Relaxed structures from a DFT study of B2H6 adsorbed on bare Co(0001)

They can include metastable forms and reference structures, such as a clean host or a free molecule. Learned potentials proposed many of the starting structures, and made any amorphous part.

A slab (B2Co64H6, net moment 115.2 μB), relaxed in r2SCAN+rVV10 with the first 32 atoms held:
72
Lattice="9.8533 0 0 -4.9267 8.5332 0 0 0 27" pbc="T T F"
Co 0 1.422 5
Co 2.463 1.422 5
Co 4.927 1.422 5
Co 7.39 1.422 5
Co -1.232 3.555 5
Co 1.232 3.555 5
Co 3.695 3.555 5
Co 6.158 3.555 5
Co -2.463 5.689 5
Co 0 5.689 5
Co 2.463 5.689 5
Co 4.927 5.689 5
Co -3.695 7.822 5
Co -1.232 7.822 5
Co 1.232 7.822 5
Co 3.695 7.822 5
Co 1.232 0.711 7.001
Co 3.695 0.711 7.001
Co 6.158 0.711 7.001
Co 8.622 0.711 7.001
Co 0 2.844 7.001
Co 2.463 2.844 7.001
Co 4.927 2.844 7.001
Co 7.39 2.844 7.001
Co -1.232 4.978 7.001
Co 1.232 4.978 7.001
Co 3.695 4.978 7.001
Co 6.158 4.978 7.001
Co -2.463 7.111 7.001
Co 0 7.111 7.001
Co 2.463 7.111 7.001
Co 4.927 7.111 7.001
Co -0.041 1.441 9.026
Co 7.342 1.447 9.049
Co -1.274 3.572 9.044
Co 1.195 3.575 9.045
Co 3.664 3.583 9.046
Co -0.034 5.712 9.042
Co 2.451 1.432 9.077
Co 4.874 1.434 9.087
Co 6.117 3.587 9.059
Co -2.496 5.725 9.065
Co 2.429 5.712 9.053
Co 4.896 5.726 9.089
Co -3.742 7.833 9.117
Co -1.283 7.848 9.105
Co 1.191 7.846 9.051
Co 3.67 7.836 9.074
Co 6.12 0.722 10.983
Co 8.576 0.737 10.953
Co 1.178 0.807 10.964
Co -0.038 2.875 10.954
Co 2.441 2.905 10.962
Co 4.895 2.861 10.977
Co 7.354 2.853 10.974
Co -1.218 4.974 10.966
Co 1.207 5 10.964
Co 3.67 4.996 10.974
Co 6.136 4.978 11.012
Co -0.021 7.113 10.972
Co 2.425 7.125 10.977
Co 3.669 0.696 11.137
Co -2.522 7.117 11.145
Co 4.856 7.137 11.136
H -2.357 5.66 11.962
B 2.161 0.076 12.618
H 1.312 1.082 12.58
B -3.673 7.079 12.919
H 4.92 7.289 12.863
H 3.282 0.493 12.986
H -3.44 6.227 13.726
H -3.28 8.141 13.714

A slab (B2Co64H6, net moment 115.2 μB), relaxed in r2SCAN+rVV10 with the first 32 atoms held:
72
Lattice="9.8533 0 0 -4.9267 8.5332 0 0 0 27" pbc="T T F"
Co 0 1.422 5
Co 2.463 1.422 5
Co 4.927 1.422 5
Co 7.39 1.422 5
Co -1.232 3.555 5
Co 1.232 3.555 5
Co 3.695 3.555 5
Co 6.158 3.555 5
Co -2.463 5.689 5
Co 0 5.689 5
Co 2.463 5.689 5
Co 4.927 5.689 5
Co -3.695 7.822 5
Co -1.232 7.822 5
Co 1.232 7.822 5
Co 3.695 7.822 5
Co 1.232 0.711 7.001
Co 3.695 0.711 7.001
Co 6.158 0.711 7.001
Co 8.622 0.711 7.001
Co 0 2.844 7.001
Co 2.463 2.844 7.001
Co 4.927 2.844 7.001
Co 7.39 2.844 7.001
Co -1.232 4.978 7.001
Co 1.232 4.978 7.001
Co 3.695 4.978 7.001
Co 6.158 4.978 7.001
Co -2.463 7.111 7.001
Co 0 7.111 7.001
Co 2.463 7.111 7.001
Co 4.927 7.111 7.001
Co 4.899 1.449 9.047
Co -2.506 5.706 9.045
Co -0.035 5.713 9.039
Co 4.887 5.701 9.048
Co -3.734 7.842 9.028
Co -1.272 7.848 9.046
Co -0.046 1.44 9.121
Co 7.373 1.442 9.087
Co 2.432 1.47 9.082
Co -1.251 3.569 9.062
Co 1.195 3.562 9.103
Co 3.643 3.57 9.087
Co 6.129 3.571 9.059
Co 2.426 5.709 9.05
Co 1.196 7.847 9.052
Co 3.658 7.86 9.076
Co 1.262 0.67 10.971
Co 3.71 0.715 10.965
Co 6.135 0.734 10.972
Co 4.894 2.864 10.976
Co 7.345 2.877 11.007
Co -1.259 5.037 10.962
Co 1.194 5.011 10.972
Co 3.656 4.996 10.985
Co 6.114 4.997 10.975
Co -2.483 7.114 10.955
Co -0.022 7.128 10.962
Co 2.429 7.127 10.978
Co 4.898 7.117 10.954
Co 8.582 0.696 11.14
Co -0.051 2.844 11.148
Co 2.41 2.883 11.135
H -1.232 3.693 11.959
H 1.565 0.66 12.585
B 1.125 1.9 12.621
H 8.743 0.694 12.869
B -0.651 1.886 12.927
H 2.048 2.663 12.983
H 0.469 1.693 13.719
H -1.27 2.511 13.738

A slab (B2Co64H6, net moment 115.1 μB), relaxed in r2SCAN+rVV10 with the first 32 atoms held:
72
Lattice="9.8533 0 0 -4.9267 8.5332 0 0 0 27" pbc="T T F"
Co 0 1.422 5
Co 2.463 1.422 5
Co 4.927 1.422 5
Co 7.39 1.422 5
Co -1.232 3.555 5
Co 1.232 3.555 5
Co 3.695 3.555 5
Co 6.158 3.555 5
Co -2.463 5.689 5
Co 0 5.689 5
Co 2.463 5.689 5
Co 4.927 5.689 5
Co -3.695 7.822 5
Co -1.232 7.822 5
Co 1.232 7.822 5
Co 3.695 7.822 5
Co 1.232 0.711 7.001
Co 3.695 0.711 7.001
Co 6.158 0.711 7.001
Co 8.622 0.711 7.001
Co 0 2.844 7.001
Co 2.463 2.844 7.001
Co 4.927 2.844 7.001
Co 7.39 2.844 7.001
Co -1.232 4.978 7.001
Co 1.232 4.978 7.001
Co 3.695 4.978 7.001
Co 6.158 4.978 7.001
Co -2.463 7.111 7.001
Co 0 7.111 7.001
Co 2.463 7.111 7.001
Co 4.927 7.111 7.001
Co 4.892 1.444 9.048
Co 6.113 3.578 9.045
Co -2.501 5.711 9.05
Co 4.891 5.71 9.034
Co -0.019 1.429 9.107
Co 2.417 1.438 9.083
Co 7.369 1.44 9.058
Co -1.263 3.573 9.055
Co 1.189 3.576 9.068
Co 3.65 3.577 9.05
Co -0.038 5.716 9.053
Co 2.424 5.729 9.075
Co 1.211 7.842 9.076
Co 3.651 7.849 9.107
Co -3.728 7.86 9.064
Co -1.261 7.851 9.054
Co 3.676 0.73 10.979
Co 6.125 0.748 10.967
Co -0.038 2.9 11.026
Co 2.423 2.869 10.98
Co 4.887 2.863 10.97
Co 7.313 2.888 10.966
Co -1.259 5.005 10.973
Co 1.199 5.005 10.979
Co 3.653 4.982 10.958
Co 6.137 4.991 10.961
Co -2.465 7.117 10.964
Co -0.023 7.132 10.977
Co 4.93 7.072 10.966
Co 1.234 0.714 11.109
Co 8.622 0.748 11.112
Co 2.417 7.158 11.118
H 8.441 2.18 11.927
H 4.758 6.812 12.597
B 3.93 7.824 12.618
H 1.178 0.605 12.833
B -0.082 0.829 12.885
H 2.813 7.425 12.996
H -0.292 1.7 13.68
H 4.44 8.327 13.7

A slab (B2Co64H6, net moment 115.2 μB), relaxed in r2SCAN+rVV10 with the first 32 atoms held:
72
Lattice="9.8533 0 0 -4.9267 8.5332 0 0 0 27" pbc="T T F"
Co 0 1.422 5
Co 2.463 1.422 5
Co 4.927 1.422 5
Co 7.39 1.422 5
Co -1.232 3.555 5
Co 1.232 3.555 5
Co 3.695 3.555 5
Co 6.158 3.555 5
Co -2.463 5.689 5
Co 0 5.689 5
Co 2.463 5.689 5
Co 4.927 5.689 5
Co -3.695 7.822 5
Co -1.232 7.822 5
Co 1.232 7.822 5
Co 3.695 7.822 5
Co 1.232 0.711 7.001
Co 3.695 0.711 7.001
Co 6.158 0.711 7.001
Co 8.622 0.711 7.001
Co 0 2.844 7.001
Co 2.463 2.844 7.001
Co 4.927 2.844 7.001
Co 7.39 2.844 7.001
Co -1.232 4.978 7.001
Co 1.232 4.978 7.001
Co 3.695 4.978 7.001
Co 6.158 4.978 7.001
Co -2.463 7.111 7.001
Co 0 7.111 7.001
Co 2.463 7.111 7.001
Co 4.927 7.111 7.001
Co 4.886 1.442 9.049
Co 1.198 3.582 9.05
Co 4.89 5.715 9.039
Co -0.035 1.44 9.061
Co 2.418 1.44 9.068
Co 7.354 1.444 9.052
Co -1.273 3.582 9.051
Co 3.656 3.577 9.05
Co 6.12 3.577 9.051
Co -2.51 5.726 9.082
Co -0.038 5.709 9.052
Co 2.431 5.728 9.086
Co -1.28 7.838 9.074
Co 1.203 7.834 9.076
Co 3.647 7.85 9.094
Co -3.732 7.856 9.093
Co 3.672 0.723 10.972
Co 6.112 0.724 10.964
Co 1.209 0.757 11.048
Co 8.573 0.774 11.007
Co 4.894 2.844 10.972
Co -0.031 2.891 10.963
Co 2.43 2.872 10.971
Co 7.359 2.873 10.966
Co -1.265 5.001 10.974
Co 1.202 5.001 10.975
Co 3.664 4.962 10.987
Co 6.131 4.96 10.99
Co -0.031 7.121 10.982
Co 4.902 7.117 11.032
Co -2.492 7.11 11.074
Co 2.434 7.112 11.109
H 4.904 5.645 11.968
H 8.443 0.724 12.699
B -4.093 8.019 12.723
B 3.923 8.035 12.652
H 1.246 0.696 12.773
H 3.058 7.29 13.11
H -3.324 7.288 13.308
H 4.781 8.118 13.657

A slab (B2Co64H6, net moment 115.1 μB), relaxed in r2SCAN+rVV10 with the first 32 atoms held:
72
Lattice="9.8533 0 0 -4.9267 8.5332 0 0 0 27" pbc="T T F"
Co 0 1.422 5
Co 2.463 1.422 5
Co 4.927 1.422 5
Co 7.39 1.422 5
Co -1.232 3.555 5
Co 1.232 3.555 5
Co 3.695 3.555 5
Co 6.158 3.555 5
Co -2.463 5.689 5
Co 0 5.689 5
Co 2.463 5.689 5
Co 4.927 5.689 5
Co -3.695 7.822 5
Co -1.232 7.822 5
Co 1.232 7.822 5
Co 3.695 7.822 5
Co 1.232 0.711 7.001
Co 3.695 0.711 7.001
Co 6.158 0.711 7.001
Co 8.622 0.711 7.001
Co 0 2.844 7.001
Co 2.463 2.844 7.001
Co 4.927 2.844 7.001
Co 7.39 2.844 7.001
Co -1.232 4.978 7.001
Co 1.232 4.978 7.001
Co 3.695 4.978 7.001
Co 6.158 4.978 7.001
Co -2.463 7.111 7.001
Co 0 7.111 7.001
Co 2.463 7.111 7.001
Co 4.927 7.111 7.001
Co 4.878 1.453 9.048
Co 1.193 3.575 9.048
Co -2.504 5.713 9.045
Co -0.037 5.713 9.048
Co 1.194 7.846 9.043
Co -0.04 1.432 9.087
Co 2.409 1.443 9.071
Co 7.358 1.44 9.062
Co -1.27 3.577 9.053
Co 3.653 3.598 9.083
Co 6.12 3.575 9.054
Co 2.443 5.707 9.085
Co 4.877 5.705 9.085
Co -3.736 7.848 9.067
Co -1.27 7.849 9.054
Co 3.65 7.854 9.096
Co 1.202 0.717 11.044
Co 3.658 0.732 10.973
Co 6.114 0.74 10.957
Co -0.028 2.876 10.973
Co 2.437 2.864 10.981
Co 4.895 2.874 10.976
Co 7.36 2.864 10.971
Co -1.253 4.99 10.972
Co 1.18 4.979 10.966
Co 6.159 4.971 10.983
Co -2.463 7.12 10.98
Co -0.042 7.129 10.963
Co 2.373 7.124 11.009
Co 4.897 7.14 11.041
Co 8.58 0.762 11.072
Co 3.679 5.013 11.12
H 6.148 6.411 11.919
B 3.611 6.727 12.637
H 2.346 7.008 12.686
B 4.562 8.303 12.739
H 8.639 0.734 12.787
H 3.808 5.586 13.073
H 0.622 0.053 13.377
H 3.954 7.487 13.657

A slab (B2Co64H6, net moment 115.1 μB), relaxed in r2SCAN+rVV10 with the first 32 atoms held:
72
Lattice="9.8533 0 0 -4.9267 8.5332 0 0 0 27" pbc="T T F"
Co 0 1.422 5
Co 2.463 1.422 5
Co 4.927 1.422 5
Co 7.39 1.422 5
Co -1.232 3.555 5
Co 1.232 3.555 5
Co 3.695 3.555 5
Co 6.158 3.555 5
Co -2.463 5.689 5
Co 0 5.689 5
Co 2.463 5.689 5
Co 4.927 5.689 5
Co -3.695 7.822 5
Co -1.232 7.822 5
Co 1.232 7.822 5
Co 3.695 7.822 5
Co 1.232 0.711 7.001
Co 3.695 0.711 7.001
Co 6.158 0.711 7.001
Co 8.622 0.711 7.001
Co 0 2.844 7.001
Co 2.463 2.844 7.001
Co 4.927 2.844 7.001
Co 7.39 2.844 7.001
Co -1.232 4.978 7.001
Co 1.232 4.978 7.001
Co 3.695 4.978 7.001
Co 6.158 4.978 7.001
Co -2.463 7.111 7.001
Co 0 7.111 7.001
Co 2.463 7.111 7.001
Co 4.927 7.111 7.001
Co -0.04 1.443 9.034
Co 7.353 1.449 9.044
Co -1.27 3.583 9.05
Co 6.114 3.576 9.047
Co 3.654 7.842 9.048
Co 2.434 1.449 9.105
Co 4.877 1.432 9.061
Co 1.207 3.569 9.074
Co 3.645 3.565 9.077
Co -2.503 5.725 9.082
Co -0.038 5.716 9.069
Co 2.427 5.708 9.056
Co 4.889 5.702 9.051
Co -3.721 7.834 9.063
Co -1.29 7.839 9.11
Co 1.185 7.84 9.056
Co 1.132 0.733 10.966
Co 8.577 0.723 10.959
Co 6.167 0.75 10.969
Co -0.043 2.88 10.958
Co 4.91 2.856 10.971
Co 7.358 2.867 10.968
Co -1.259 5.001 10.978
Co 1.207 4.992 10.977
Co 3.662 4.99 10.979
Co 6.12 4.987 10.977
Co 0.005 7.11 11.023
Co 2.439 7.119 10.975
Co 4.871 7.114 10.962
Co 3.662 0.695 11.118
Co 2.461 2.865 11.113
Co -2.524 7.112 11.112
H 4.978 0.114 11.927
H 0.985 1.023 12.593
B 2.276 1.236 12.62
H -2.594 7.23 12.838
B -1.776 8.213 12.896
H 2.488 2.405 12.993
H 2.446 0.548 13.706
H -0.921 7.963 13.696

A slab (B2Co64H6, net moment 115.2 μB), relaxed in r2SCAN+rVV10 with the first 32 atoms held:
72
Lattice="9.8533 0 0 -4.9267 8.5332 0 0 0 27" pbc="T T F"
Co 0 1.422 5
Co 2.463 1.422 5
Co 4.927 1.422 5
Co 7.39 1.422 5
Co -1.232 3.555 5
Co 1.232 3.555 5
Co 3.695 3.555 5
Co 6.158 3.555 5
Co -2.463 5.689 5
Co 0 5.689 5
Co 2.463 5.689 5
Co 4.927 5.689 5
Co -3.695 7.822 5
Co -1.232 7.822 5
Co 1.232 7.822 5
Co 3.695 7.822 5
Co 1.232 0.711 7.001
Co 3.695 0.711 7.001
Co 6.158 0.711 7.001
Co 8.622 0.711 7.001
Co 0 2.844 7.001
Co 2.463 2.844 7.001
Co 4.927 2.844 7.001
Co 7.39 2.844 7.001
Co -1.232 4.978 7.001
Co 1.232 4.978 7.001
Co 3.695 4.978 7.001
Co 6.158 4.978 7.001
Co -2.463 7.111 7.001
Co 0 7.111 7.001
Co 2.463 7.111 7.001
Co 4.927 7.111 7.001
Co 2.425 1.447 9.029
Co 4.889 1.452 9.045
Co 3.663 3.584 9.048
Co -2.502 5.701 9.047
Co -1.275 7.845 9.046
Co 1.192 7.841 9.039
Co 7.367 1.433 9.062
Co -0.04 1.454 9.121
Co -1.259 3.562 9.087
Co 1.179 3.57 9.076
Co 6.128 3.574 9.059
Co -0.041 5.708 9.053
Co 2.426 5.712 9.051
Co 4.886 5.728 9.087
Co -3.753 7.827 9.083
Co 3.67 7.851 9.103
Co 1.279 0.708 10.971
Co 3.68 0.728 10.955
Co 6.091 0.706 10.961
Co 2.442 2.867 10.954
Co 4.886 2.874 10.975
Co 7.338 2.868 11.007
Co -1.265 4.989 10.972
Co 1.199 5.001 10.978
Co 3.658 5.004 10.985
Co 6.123 4.998 10.976
Co -2.461 7.098 10.965
Co -0.028 7.123 10.962
Co 2.414 7.129 10.972
Co 8.594 0.758 11.148
Co -0.009 2.888 11.139
Co 4.865 7.139 11.135
H 7.269 1.352 11.958
B 0.144 0.211 12.62
H 1.439 0.451 12.585
B -0.732 1.755 12.93
H 0.074 2.744 12.871
H 4.875 7.563 12.982
H -0.004 0.883 13.72
H 8.268 1.978 13.738

A slab (B2Co64H6, net moment 115.2 μB), relaxed in r2SCAN+rVV10 with the first 32 atoms held:
72
Lattice="9.8533 0 0 -4.9267 8.5332 0 0 0 27" pbc="T T F"
Co 0 1.422 5
Co 2.463 1.422 5
Co 4.927 1.422 5
Co 7.39 1.422 5
Co -1.232 3.555 5
Co 1.232 3.555 5
Co 3.695 3.555 5
Co 6.158 3.555 5
Co -2.463 5.689 5
Co 0 5.689 5
Co 2.463 5.689 5
Co 4.927 5.689 5
Co -3.695 7.822 5
Co -1.232 7.822 5
Co 1.232 7.822 5
Co 3.695 7.822 5
Co 1.232 0.711 7.001
Co 3.695 0.711 7.001
Co 6.158 0.711 7.001
Co 8.622 0.711 7.001
Co 0 2.844 7.001
Co 2.463 2.844 7.001
Co 4.927 2.844 7.001
Co 7.39 2.844 7.001
Co -1.232 4.978 7.001
Co 1.232 4.978 7.001
Co 3.695 4.978 7.001
Co 6.158 4.978 7.001
Co -2.463 7.111 7.001
Co 0 7.111 7.001
Co 2.463 7.111 7.001
Co 4.927 7.111 7.001
Co -1.273 3.575 9.026
Co 6.11 3.581 9.049
Co -2.506 5.707 9.044
Co -0.037 5.709 9.045
Co 2.433 5.717 9.046
Co -1.266 7.846 9.042
Co -0.046 1.433 9.117
Co 2.412 1.449 9.105
Co 4.886 1.446 9.051
Co 7.365 1.437 9.074
Co 1.22 3.567 9.077
Co 3.642 3.568 9.087
Co 4.885 5.721 9.059
Co 1.197 7.846 9.053
Co -3.728 7.859 9.066
Co 3.664 7.86 9.089
Co 3.675 0.715 10.972
Co 6.121 0.727 10.977
Co -0.054 2.942 10.963
Co 4.889 2.857 10.983
Co 7.345 2.871 10.953
Co -1.27 5.01 10.954
Co 1.209 5.04 10.962
Co 3.664 4.995 10.978
Co 6.122 4.987 10.975
Co -2.45 7.11 10.967
Co -0.025 7.135 10.964
Co 2.439 7.13 10.974
Co 4.903 7.113 11.011
Co 1.173 0.718 11.147
Co 8.552 0.739 11.136
Co 2.438 2.831 11.138
H -3.592 7.792 11.961
B 0.93 2.214 12.616
H 0.081 3.22 12.576
B 0.023 0.684 12.92
H 8.616 0.891 12.862
H 2.052 2.632 12.985
H 0.415 1.749 13.713
H -4.67 8.367 13.728

A slab (B2Co64H6, net moment 102.6 μB), relaxed in rev-vdW-DF2 with the first 32 atoms held:
72
Lattice="9.8918 0 0 -4.9459 8.5665 0 0 0 27.1053" pbc="T T F"
Co 0 1.428 5.019
Co 2.473 1.428 5.019
Co 4.946 1.428 5.019
Co 7.419 1.428 5.019
Co -1.237 3.569 5.019
Co 1.237 3.569 5.019
Co 3.709 3.569 5.019
Co 6.182 3.569 5.019
Co -2.473 5.711 5.019
Co 0 5.711 5.019
Co 2.473 5.711 5.019
Co 4.946 5.711 5.019
Co -3.709 7.853 5.019
Co -1.237 7.853 5.019
Co 1.237 7.853 5.019
Co 3.709 7.853 5.019
Co 1.237 0.714 7.028
Co 3.709 0.714 7.028
Co 6.182 0.714 7.028
Co 8.656 0.714 7.028
Co 0 2.855 7.028
Co 2.473 2.855 7.028
Co 4.946 2.855 7.028
Co 7.419 2.855 7.028
Co -1.237 4.997 7.028
Co 1.237 4.997 7.028
Co 3.709 4.997 7.028
Co 6.182 4.997 7.028
Co -2.473 7.139 7.028
Co 0 7.139 7.028
Co 2.473 7.139 7.028
Co 4.946 7.139 7.028
Co 7.422 1.426 9.045
Co 4.95 5.707 9.044
Co 0.011 1.419 9.067
Co 2.47 1.419 9.069
Co 4.947 1.422 9.062
Co -1.23 3.565 9.06
Co 1.243 3.568 9.062
Co 3.71 3.563 9.059
Co 6.189 3.564 9.062
Co -2.468 5.714 9.068
Co 0.006 5.708 9.064
Co 2.481 5.722 9.083
Co -1.235 7.844 9.077
Co 1.253 7.84 9.085
Co -3.704 7.861 9.076
Co 3.709 7.852 9.07
Co 3.722 0.71 11.003
Co 6.165 0.719 10.991
Co 8.631 0.767 11
Co 4.946 2.843 11.002
Co 0.007 2.88 10.998
Co 2.475 2.86 10.998
Co 7.418 2.868 10.993
Co -1.233 4.997 10.998
Co 1.244 5 11.002
Co 3.709 4.961 11.007
Co 6.194 4.97 11.004
Co 0.006 7.13 11.011
Co 4.966 7.128 11.04
Co 1.253 0.733 11.071
Co -2.463 7.123 11.052
Co 2.482 7.126 11.117
H 4.952 5.712 11.956
H 8.481 0.731 12.646
B 3.94 8.042 12.597
B -4.116 8.001 12.731
H 1.258 0.662 12.769
H 3.025 7.3 13.014
H -3.383 7.301 13.4
H 4.744 8.131 13.643

A slab (B2Co64H6, net moment 105.2 μB), relaxed in vdW-DF2 with the first 32 atoms held:
72
Lattice="10.2031 0 0 -5.1016 8.8362 0 0 0 27.9585" pbc="T T F"
Co 0 1.472 5.178
Co 2.55 1.472 5.178
Co 5.102 1.472 5.178
Co 7.652 1.472 5.178
Co -1.276 3.681 5.178
Co 1.276 3.681 5.178
Co 3.826 3.681 5.178
Co 6.377 3.681 5.178
Co -2.55 5.891 5.178
Co 0 5.891 5.178
Co 2.55 5.891 5.178
Co 5.102 5.891 5.178
Co -3.826 8.1 5.178
Co -1.276 8.1 5.178
Co 1.276 8.1 5.178
Co 3.826 8.1 5.178
Co 1.276 0.736 7.249
Co 3.826 0.736 7.249
Co 6.377 0.736 7.249
Co 8.928 0.736 7.249
Co 0 2.945 7.249
Co 2.55 2.945 7.249
Co 5.102 2.945 7.249
Co 7.652 2.945 7.249
Co -1.276 5.155 7.249
Co 1.276 5.155 7.249
Co 3.826 5.155 7.249
Co 6.377 5.155 7.249
Co -2.55 7.363 7.249
Co 0 7.363 7.249
Co 2.55 7.363 7.249
Co 5.102 7.363 7.249
Co 5.112 1.471 9.34
Co -1.264 3.675 9.345
Co 1.287 3.676 9.345
Co 3.836 3.681 9.345
Co 6.388 3.676 9.347
Co 0.011 5.886 9.347
Co 0.011 1.454 9.376
Co 2.549 1.463 9.353
Co 7.674 1.464 9.353
Co -2.543 5.886 9.357
Co 2.565 5.889 9.359
Co 5.113 5.906 9.354
Co -3.829 8.101 9.394
Co -1.27 8.092 9.353
Co 1.292 8.091 9.355
Co 3.85 8.1 9.393
Co 3.855 0.736 11.33
Co 6.361 0.738 11.33
Co 5.108 2.929 11.34
Co 0.008 2.968 11.333
Co 2.564 2.962 11.332
Co 7.655 2.962 11.334
Co -1.268 5.148 11.342
Co 1.286 5.15 11.34
Co 0.008 7.352 11.347
Co 1.321 0.759 11.412
Co 8.895 0.759 11.408
Co 3.83 5.131 11.362
Co 6.392 5.13 11.359
Co -2.518 7.336 11.365
Co 2.536 7.34 11.369
Co 5.112 7.386 11.523
H 5.116 5.823 12.333
H 1.422 0.677 13.162
H 8.788 0.683 13.151
B -4.201 8.37 13.258
B 4.203 8.372 13.25
H -3.483 7.614 13.84
H 3.473 7.621 13.825
H 5.097 8.67 14.174

A slab (B2Co64H6, net moment 107.8 μB), relaxed in RPBE with the first 32 atoms held:
72
Lattice="10.0524 0 0 -5.0262 8.7056 0 0 0 27.5454" pbc="T T F"
Co 0 1.451 5.101
Co 2.513 1.451 5.101
Co 5.027 1.451 5.101
Co 7.539 1.451 5.101
Co -1.257 3.627 5.101
Co 1.257 3.627 5.101
Co 3.77 3.627 5.101
Co 6.282 3.627 5.101
Co -2.513 5.804 5.101
Co 0 5.804 5.101
Co 2.513 5.804 5.101
Co 5.026 5.804 5.101
Co -3.77 7.98 5.101
Co -1.257 7.98 5.101
Co 1.257 7.98 5.101
Co 3.77 7.98 5.101
Co 1.257 0.725 7.142
Co 3.77 0.725 7.142
Co 6.282 0.725 7.142
Co 8.796 0.725 7.142
Co 0 2.901 7.142
Co 2.513 2.901 7.142
Co 5.027 2.901 7.142
Co 7.539 2.901 7.142
Co -1.257 5.079 7.142
Co 1.257 5.079 7.142
Co 3.77 5.079 7.142
Co 6.282 5.079 7.142
Co -2.513 7.255 7.142
Co 0 7.255 7.142
Co 2.513 7.255 7.142
Co 5.027 7.255 7.142
Co 0.006 1.446 9.226
Co 2.501 1.446 9.229
Co 5.022 1.452 9.212
Co 7.538 1.453 9.202
Co -1.256 3.628 9.213
Co 1.258 3.632 9.215
Co 3.765 3.628 9.212
Co 6.283 3.627 9.214
Co -2.515 5.811 9.225
Co 0.001 5.807 9.216
Co 2.516 5.821 9.241
Co 5.026 5.81 9.204
Co -3.775 7.994 9.247
Co -1.262 7.978 9.229
Co 1.268 7.974 9.239
Co 3.765 7.984 9.239
Co 3.777 0.724 11.177
Co 6.261 0.734 11.166
Co 8.767 0.775 11.185
Co 0.003 2.929 11.172
Co 2.511 2.91 11.174
Co 5.023 2.892 11.175
Co 7.537 2.918 11.167
Co -1.256 5.081 11.173
Co 1.262 5.084 11.177
Co 3.771 5.05 11.188
Co 6.292 5.056 11.185
Co -2.504 7.239 11.226
Co 0.002 7.248 11.185
Co 1.267 0.739 11.266
Co 2.52 7.247 11.293
Co 5.039 7.249 11.257
H 5.04 5.785 12.147
B 3.998 8.202 12.838
H 8.599 0.737 12.855
H 1.269 0.66 13
B -4.223 8.161 12.984
H 3.113 7.466 13.297
H -3.522 7.451 13.672
H 4.805 8.342 13.88

A slab (Co64, net moment 108.5 μB), relaxed in RPBE with the first 32 atoms held:
64
Lattice="10.0524 0 0 -5.0262 8.7056 0 0 0 27.5454" pbc="T T F"
Co 0 1.451 5.101
Co 2.513 1.451 5.101
Co 5.027 1.451 5.101
Co 7.539 1.451 5.101
Co -1.257 3.627 5.101
Co 1.257 3.627 5.101
Co 3.77 3.627 5.101
Co 6.282 3.627 5.101
Co -2.513 5.804 5.101
Co 0 5.804 5.101
Co 2.513 5.804 5.101
Co 5.026 5.804 5.101
Co -3.77 7.98 5.101
Co -1.257 7.98 5.101
Co 1.257 7.98 5.101
Co 3.77 7.98 5.101
Co 1.257 0.725 7.142
Co 3.77 0.725 7.142
Co 6.282 0.725 7.142
Co 8.796 0.725 7.142
Co 0 2.901 7.142
Co 2.513 2.901 7.142
Co 5.027 2.901 7.142
Co 7.539 2.901 7.142
Co -1.257 5.079 7.142
Co 1.257 5.079 7.142
Co 3.77 5.079 7.142
Co 6.282 5.079 7.142
Co -2.513 7.255 7.142
Co 0 7.255 7.142
Co 2.513 7.255 7.142
Co 5.027 7.255 7.142
Co -0.006 1.455 9.224
Co 2.507 1.455 9.224
Co 5.02 1.454 9.224
Co 7.534 1.455 9.224
Co -1.262 3.631 9.224
Co 1.251 3.631 9.224
Co 3.764 3.631 9.224
Co 6.277 3.631 9.224
Co -2.519 5.807 9.224
Co -0.006 5.807 9.224
Co 2.507 5.808 9.224
Co 5.02 5.807 9.224
Co -3.776 7.984 9.224
Co -1.263 7.984 9.224
Co 1.251 7.984 9.224
Co 3.764 7.984 9.224
Co 1.25 0.73 11.192
Co 3.763 0.73 11.192
Co 6.276 0.73 11.192
Co 8.789 0.73 11.192
Co -0.007 2.906 11.192
Co 2.506 2.906 11.192
Co 5.019 2.906 11.192
Co 7.532 2.907 11.192
Co -1.264 5.083 11.192
Co 1.249 5.083 11.192
Co 3.762 5.083 11.192
Co 6.276 5.083 11.192
Co -2.52 7.259 11.192
Co -0.007 7.259 11.192
Co 2.506 7.259 11.192
Co 5.019 7.259 11.192

The free adsorbate (B2H6), relaxed in rev-vdW-DF2:
8
B2H6
B -0.445 -0.506 -0.565
H -0.27 -0.363 -1.737
H 0.725 -0.664 0.024
H -1.209 -1.319 -0.137
B 0.445 0.506 0.565
H 0.267 0.36 1.737
H -0.722 0.667 -0.029
H 1.21 1.319 0.142

The free adsorbate (B2H6), relaxed in vdW-DF2:
8
B2H6
B -0.449 -0.51 -0.569
H -0.275 -0.369 -1.729
H 0.715 -0.656 0.024
H -1.204 -1.314 -0.147
B 0.448 0.51 0.57
H 0.272 0.366 1.729
H -0.713 0.659 -0.029
H 1.205 1.315 0.151

The free adsorbate (B2H6), relaxed in RPBE:
8
B2H6
B -0.448 -0.509 -0.568
H -0.272 -0.365 -1.744
H 0.727 -0.667 0.025
H -1.213 -1.324 -0.139
B 0.447 0.509 0.569
H 0.269 0.362 1.744
H -0.725 0.67 -0.029
H 1.214 1.324 0.143
